Relaxed structures: Pnnm PtO2(100) on Pnma MoO3(100)

5 cells of PtO2(100) on 5 of MoO3(100), with [01-1] along [011]; the film is strained by +3.6% and −2.7% in the plane and −0.2% along its normal. The learned potential PET-MAD placed the film on the substrate, for up to three pairs of terminations. DFT then relaxed up to 6 Å on each side of the interface, with the rest of the substrate held and the rest of the film rigid, and the same atoms of each slab alone.

The strained slab of Pnnm PtO2(100) alone (100 O and 50 Pt atoms), relaxed in r2SCAN+rVV10:
150
Lattice="3.6869 3.9015 0 -11.0606 7.8029 0 0 0 35.84" pbc="T T F"
O -3.054 4.412 6.946
O 1.37 5.192 6.946
O -8.216 6.753 6.946
O -3.792 7.533 6.946
O -8.953 9.874 6.946
Pt -1.958 2.99 7.849
Pt 2.466 3.77 7.849
Pt -7.12 5.33 7.849
Pt -2.696 6.111 7.85
Pt -7.857 8.452 7.849
O -0.541 1.704 8.466
O -5.703 4.045 8.466
O -1.278 4.825 8.466
O -6.44 7.165 8.466
O -7.177 10.287 8.466
O -3.159 2.953 9.444
O 1.265 3.734 9.444
O -3.896 6.075 9.444
O -9.058 8.415 9.444
O -4.634 9.196 9.444
Pt 0.598 1.932 10.073
Pt -4.563 4.273 10.073
Pt -0.14 5.053 10.073
Pt -5.301 7.394 10.073
Pt -6.038 10.516 10.073
O -0.061 0.149 10.707
O -0.799 3.27 10.707
O -5.96 5.611 10.707
O -1.536 6.391 10.707
O -6.698 8.732 10.707
O 1.778 2.108 11.689
O -3.384 4.449 11.689
O 1.04 5.229 11.689
O -8.546 6.79 11.689
O -4.121 7.57 11.689
Pt -1.98 3.116 12.312
Pt 2.444 3.897 12.312
Pt -7.141 5.457 12.312
Pt -2.717 6.237 12.312
Pt -7.879 8.578 12.312
O -0.571 1.786 12.927
O -5.732 4.127 12.927
O -1.308 4.908 12.927
O -6.47 7.249 12.927
O -7.207 10.37 12.927
O -3.148 2.959 13.923
O 1.276 3.74 13.923
O -3.885 6.08 13.923
O -9.047 8.421 13.923
O -4.623 9.202 13.923
Pt 0.598 1.95 14.547
Pt -4.564 4.291 14.547
Pt -0.14 5.072 14.547
Pt -5.301 7.412 14.547
Pt -6.039 10.534 14.547
O -0.081 0.161 15.17
O -0.818 3.282 15.17
O -5.98 5.623 15.17
O -1.556 6.403 15.17
O -6.717 8.744 15.17
O 1.762 2.114 16.17
O -3.4 4.455 16.17
O 1.025 5.235 16.17
O -8.561 6.796 16.17
O -4.137 7.576 16.17
Pt -1.984 3.121 16.792
Pt 2.44 3.901 16.792
Pt -7.146 5.462 16.792
Pt -2.722 6.242 16.792
Pt -7.883 8.583 16.792
O -0.571 1.786 17.42
O -5.732 4.127 17.42
O -1.308 4.908 17.42
O -6.47 7.249 17.42
O -7.207 10.37 17.42
O -3.148 2.959 18.416
O 1.276 3.74 18.416
O -3.885 6.08 18.416
O -9.047 8.421 18.416
O -4.623 9.202 18.416
Pt 0.598 1.95 19.04
Pt -4.564 4.291 19.04
Pt -0.14 5.072 19.04
Pt -5.301 7.412 19.04
Pt -6.039 10.534 19.04
O -0.081 0.161 19.663
O -0.818 3.282 19.663
O -5.98 5.623 19.663
O -1.556 6.403 19.663
O -6.717 8.744 19.663
O 1.762 2.114 20.663
O -3.4 4.455 20.663
O 1.025 5.235 20.663
O -8.561 6.796 20.663
O -4.137 7.576 20.663
Pt -1.984 3.121 21.285
Pt 2.44 3.901 21.285
Pt -7.146 5.462 21.285
Pt -2.722 6.242 21.285
Pt -7.883 8.583 21.285
O -0.571 1.786 21.913
O -5.732 4.127 21.913
O -1.308 4.908 21.913
O -6.47 7.249 21.913
O -7.207 10.37 21.913
O -3.148 2.959 22.909
O 1.276 3.74 22.909
O -3.885 6.08 22.909
O -9.047 8.421 22.909
O -4.623 9.202 22.909
Pt 0.598 1.95 23.533
Pt -4.564 4.291 23.533
Pt -0.14 5.072 23.533
Pt -5.301 7.412 23.533
Pt -6.039 10.534 23.533
O -0.065 0.162 24.175
O -0.802 3.283 24.175
O -5.964 5.624 24.175
O -1.539 6.404 24.175
O -6.701 8.745 24.175
O 1.77 2.112 25.137
O -3.391 4.453 25.137
O 1.033 5.234 25.137
O -8.553 6.794 25.137
O -4.129 7.575 25.137
Pt -1.982 3.116 25.784
Pt 2.442 3.896 25.784
Pt -7.144 5.457 25.784
Pt -2.72 6.237 25.784
Pt -7.881 8.578 25.784
O -0.565 1.786 26.43
O -5.726 4.127 26.43
O -1.302 4.907 26.43
O -6.464 7.248 26.43
O -7.201 10.369 26.43
O -3.126 2.942 27.39
O 1.298 3.723 27.39
O -3.863 6.064 27.39
O -9.025 8.404 27.39
O -4.601 9.185 27.39
Pt 0.615 1.921 28.013
Pt -4.547 4.262 28.013
Pt -0.122 5.042 28.013
Pt -5.284 7.383 28.013
Pt -6.021 10.504 28.013
O -0.539 3.302 28.856
O -5.701 5.643 28.856
O -1.276 6.423 28.856
O -10.862 7.984 28.856
O -6.438 8.764 28.856
